Relaxed structures from a DFT study of the reaction H* + H* → H2(g) (recombinative desorption) at two top atoms that surface each other across a trough (Si-H and Si-H) on H-covered Si(110)

They can include metastable forms and reference structures, such as a clean host or a free molecule. Learned potentials proposed many of the starting structures, and made any amorphous part.

A slab (H24Si60), relaxed in r2SCAN+rVV10 with the first 24 atoms held:
84
Lattice="11.5311 0 0 0 10.8716 0 0 0 25" pbc="T T F"
H 0 0.499 6
H 3.844 0.499 6
H 7.687 0.499 6
H 1.922 3.578 6
H 5.766 3.578 6
H 9.609 3.578 6
H 0 5.934 6
H 3.844 5.934 6
H 7.687 5.934 6
H 1.922 9.014 6
H 5.766 9.014 6
H 9.609 9.014 6
Si 0 1.359 7.217
Si 3.844 1.359 7.217
Si 7.687 1.359 7.217
Si 1.922 2.718 7.217
Si 5.766 2.718 7.217
Si 9.609 2.718 7.217
Si 0 6.795 7.217
Si 3.844 6.795 7.217
Si 7.687 6.795 7.217
Si 1.922 8.154 7.217
Si 5.766 8.154 7.217
Si 9.609 8.154 7.217
Si 0 -0.001 9.13
Si 3.843 -0.001 9.13
Si 7.687 -0.001 9.13
Si 1.922 4.078 9.13
Si 5.765 4.078 9.13
Si 9.609 4.078 9.13
Si 0 5.435 9.13
Si 3.843 5.435 9.13
Si 7.687 5.435 9.13
Si 1.922 9.514 9.13
Si 5.765 9.514 9.13
Si 9.609 9.513 9.13
Si -0.001 1.359 11.048
Si 3.843 1.359 11.048
Si 7.687 1.359 11.048
Si 1.921 2.718 11.048
Si 5.765 2.718 11.048
Si 9.609 2.718 11.048
Si -0.001 6.795 11.048
Si 3.843 6.795 11.048
Si 7.687 6.795 11.048
Si 1.921 8.154 11.048
Si 5.765 8.153 11.048
Si 9.609 8.153 11.048
Si -0.001 0 12.968
Si 3.843 0 12.968
Si 7.687 0 12.968
Si 1.921 4.077 12.968
Si 5.765 4.077 12.968
Si 9.608 4.077 12.968
Si -0.001 5.436 12.968
Si 3.843 5.436 12.968
Si 7.687 5.436 12.967
Si 1.921 9.513 12.968
Si 5.765 9.513 12.968
Si 9.608 9.513 12.968
Si -0.001 1.367 14.878
Si 3.843 1.367 14.878
Si 7.687 1.367 14.878
Si 1.921 2.709 14.878
Si 5.765 2.71 14.878
Si 9.608 2.71 14.878
Si -0.001 6.803 14.878
Si 3.843 6.803 14.878
Si 7.687 6.803 14.878
Si 1.921 8.146 14.878
Si 5.765 8.145 14.878
Si 9.608 8.145 14.878
H 3.844 0.493 16.091
H 7.687 0.493 16.091
H 11.53 0.493 16.091
H 1.921 3.583 16.091
H 5.764 3.584 16.091
H 9.608 3.583 16.091
H 0 5.93 16.092
H 3.843 5.93 16.091
H 7.687 5.929 16.091
H 1.921 9.019 16.091
H 5.765 9.019 16.091
H 9.608 9.019 16.091
